Relaxed surfaces of SbIn3Te2 (P-3m1)

Miller indices refer to the conventional cell with roughly a = 4.3 Å, c = 10.6 Å. A slab's termination, or an adsorbate's site, needn't be the most stable one. Unless it was free, the lattice is the bulk crystal's, which may come from another functional.

A (01-12) slab (15 In, 5 Sb and 10 Te atoms), relaxed in r2SCAN+rVV10:
30
Lattice="4.3443 0 0 0 12.9965 0 0 0 26.7574" pbc="T T F"
Sb 2.172 10.822 7.055
Te 2.172 2.15 7.225
Te 2.172 6.569 7.186
In 0 8.769 7.335
In 0 4.353 7.387
In 0 12.906 7.414
In 2.172 10.957 10.032
In 2.172 2.061 10.304
In 2.172 6.519 10.295
Te 0 8.693 10.32
Te 0 4.35 10.352
Sb 0 12.982 10.35
In 0 0.102 13.301
Te 2.172 10.852 13.34
Sb 2.172 2.178 13.379
Te 2.172 6.501 13.418
In 0 8.676 13.379
In 0 4.254 13.456
Te 0 0.007 16.406
Sb 0 4.371 16.407
Te 0 8.66 16.437
In 2.172 2.296 16.453
In 2.172 10.834 16.462
In 2.172 6.396 16.725
In 0 4.447 19.344
In 0 0.004 19.37
In 0 8.584 19.422
Te 2.172 2.206 19.532
Te 2.172 10.784 19.571
Sb 2.172 6.531 19.702

A (01-14) slab (15 In, 5 Sb and 10 Te atoms), relaxed in r2SCAN+rVV10 with the first 10 atoms held:
30
Lattice="4.3443 0 0 0 18.4056 0 0 0 24.484" pbc="T T F"
In 0 13.36 10.694
Te 0 4.072 10.816
Te 2.172 11.258 11.502
In 2.172 1.969 11.624
Sb 0 0 12.242
In 0 9.203 12.242
In 2.172 16.437 12.86
Te 2.172 7.148 12.982
Te 0 14.334 13.668
In 0 5.045 13.79
Te 2.172 4.753 7.036
Sb 0 11.699 7.159
In 2.172 13.415 7.8
In 0 3.078 8.012
Te 2.172 0.917 8.498
In 2.172 10.165 8.732
Te 0 8.055 9.256
In 0 17.43 9.44
In 2.172 6.009 9.68
Sb 2.172 15.371 9.856
Sb 2.172 3.034 14.628
In 2.172 12.397 14.804
In 0 0.975 15.044
Te 0 10.351 15.228
In 2.172 8.241 15.753
Te 2.172 17.489 15.986
In 0 15.328 16.472
In 2.172 4.99 16.684
Sb 0 6.707 17.325
Te 2.172 13.652 17.448

A (11-25) slab (21 In, 7 Sb and 14 Te atoms), relaxed in r2SCAN+rVV10 with the first 16 atoms held:
42
Lattice="7.5245 0 0 3.7623 15.1739 0 0 0 24.6147" pbc="T T F"
In 5.016 9.365 10.548
Te 6.27 6.503 10.725
In 7.525 3.7 10.962
Te 1.254 0.897 11.2
In 6.27 13.209 11.377
Sb 7.525 10.51 11.721
In 8.779 7.81 12.065
Te 2.508 4.949 12.242
In 3.762 2.145 12.479
Te 8.779 14.516 12.716
In 10.033 11.654 12.894
Sb 3.762 8.955 13.238
In 5.016 6.256 13.581
Te 6.27 3.394 13.759
In 7.525 0.591 13.996
Te 5.016 12.961 14.233
Sb 4.319 15.08 6.753
Te 6.31 9.866 7.642
In 5.342 12.605 7.776
In 7.632 6.874 7.881
Te 1.386 3.927 8.249
In 2.526 1.156 8.483
Sb 7.809 13.684 8.847
In 8.681 10.843 9.083
Te 2.62 8.097 9.19
In 10.378 14.947 9.204
In 3.724 5.215 9.435
Te 5.117 2.408 9.639
Sb 3.762 12.159 10.19
In 6.281 10.095 14.541
In 1.643 4.688 15.126
Sb 7.796 7.297 15.115
Te 2.329 1.753 15.388
In 7.629 14.342 15.352
In 2.471 9.042 15.824
Te 8.548 11.533 15.964
In 4.895 2.859 16.253
In 5.453 6.874 16.62
Te 6.121 0.41 16.83
In 3.765 12.649 17.121
Sb 3.569 5.014 17.416
Te 4.786 9.523 17.383

A (11-24) slab (21 In, 7 Sb and 14 Te atoms), relaxed in r2SCAN+rVV10 with the first 14 atoms held:
42
Lattice="7.5245 0 0 0 13.7034 0 0 0 25.5519" pbc="T T F"
Te 1.254 12.286 11.075
In 1.254 5.55 11.17
In 2.508 9.462 11.569
Te 2.508 2.725 11.663
Sb 3.762 6.817 12.209
In 3.762 13.669 12.209
In 5.016 4.172 12.85
Te 5.016 10.909 12.755
In 6.27 8.085 13.248
Te 6.27 1.348 13.343
Sb 0 5.44 13.889
In 0 12.292 13.889
Te 1.254 9.532 14.435
In 1.254 2.795 14.529
Sb 0.473 10.804 6.769
In 0.123 4.073 7.047
Te 1.409 1.264 7.636
In 1.57 8.425 7.994
Te 2.684 5.607 8.055
In 2.487 12.183 8.324
In 3.729 2.719 8.828
Sb 4.004 9.597 9
In 6.581 10.902 9.262
Te 5.07 13.582 9.372
In 4.955 6.859 9.588
Te 6.388 4.147 9.958
In 0.053 1.315 10.238
Sb 0.035 8.24 10.469
Te 2.478 0.002 15.032
In 2.51 6.703 15.062
In 3.712 10.988 15.496
Sb 4.122 3.912 15.96
Te 4.812 8.21 16.145
In 5.743 1.508 16.252
In 6.261 5.773 16.463
Te 6.136 12.311 16.654
In 0.061 9.544 17.349
In 1.736 3.708 17.448
In 1.235 13.309 17.611
Te 1.056 6.443 17.926
Te 2.593 11.014 18.289
Sb 7.493 1.893 18.589

A (01-11) slab (24 In, 8 Sb and 16 Te atoms), relaxed in r2SCAN+rVV10:
48
Lattice="8.6886 0 0 -2.1721 11.2448 0 0 0 28.5218" pbc="T T F"
Sb 0.017 0.473 6.731
In 1.912 2.242 7.985
In 6.807 2.247 7.974
Te 4.355 3.917 7.994
Te 0.012 4.412 8.411
In 2.28 6.455 8.892
In 6.456 6.477 8.928
Te 0.035 8.634 9.337
Te 4.352 8.68 9.448
In 6.54 10.736 9.474
In 2.173 10.543 10.374
Sb 2.141 1.284 10.71
Sb 6.552 1.295 10.686
In 4.346 3.293 11.156
In 0.005 3.353 11.393
Te 2.22 5.506 11.814
Te 6.475 5.495 11.829
In -0.025 7.67 12.22
In 4.36 7.611 12.499
Te 6.51 9.662 13.091
Te 2.173 9.644 13.171
In 6.564 0.534 13.648
In 2.125 0.546 13.703
Sb 4.362 2.502 14.187
Sb -0.018 2.534 14.334
In 2.22 4.489 14.819
In 6.469 4.502 14.873
Te -0.001 6.636 15.351
Te 4.351 6.618 15.431
In 6.501 8.669 16.023
In 2.197 8.61 16.301
Te -0.048 10.773 16.708
Te 4.386 10.785 16.692
In 4.339 1.683 17.129
In -0.001 1.742 17.365
Sb 6.481 3.74 17.836
Sb 2.203 3.751 17.812
In 0 5.737 18.148
In 4.32 5.543 19.048
Te 6.509 7.6 19.074
Te 2.137 7.645 19.185
In -0.108 9.824 19.63
In 4.404 9.803 19.594
Te 4.333 0.623 20.111
Te -0.011 1.118 20.527
In 2.432 2.793 20.536
In 6.226 2.788 20.548
Sb 4.328 4.562 21.791

A (01-13) slab (15 In, 5 Sb and 10 Te atoms), relaxed in r2SCAN+rVV10 with the first 11 atoms held:
30
Lattice="4.3443 0 0 -2.1721 15.4817 0 0 0 26.7099" pbc="T T F"
In 2.172 11.855 11.369
Te 0 9.717 11.814
In 2.172 7.522 12.32
Sb 0 5.486 12.657
In 2.172 3.45 12.993
Te 0 1.254 13.499
In 0 14.598 13.944
Te 2.172 12.46 14.39
In 0 10.265 14.895
Sb 2.172 8.229 15.232
In 0 6.192 15.569
Sb 2.177 14.972 6.555
In 2.177 1.016 7.57
In 0.003 13.211 7.891
Te 2.176 11.069 8.165
In 0.003 9.075 8.916
Te 2.176 6.921 9.03
Sb 2.17 2.778 9.795
In 0 4.906 9.769
In -0.001 0.783 10.59
Te -0.003 14.015 10.785
Te 2.171 3.965 16.046
In -0.001 1.841 16.915
Te 0 15.21 17.016
In 2.169 12.988 17.365
Sb -0.005 11.002 17.852
In 2.168 8.934 18.076
Te -0.009 6.826 18.685
In 2.171 4.612 18.916
Te 0 2.819 19.674
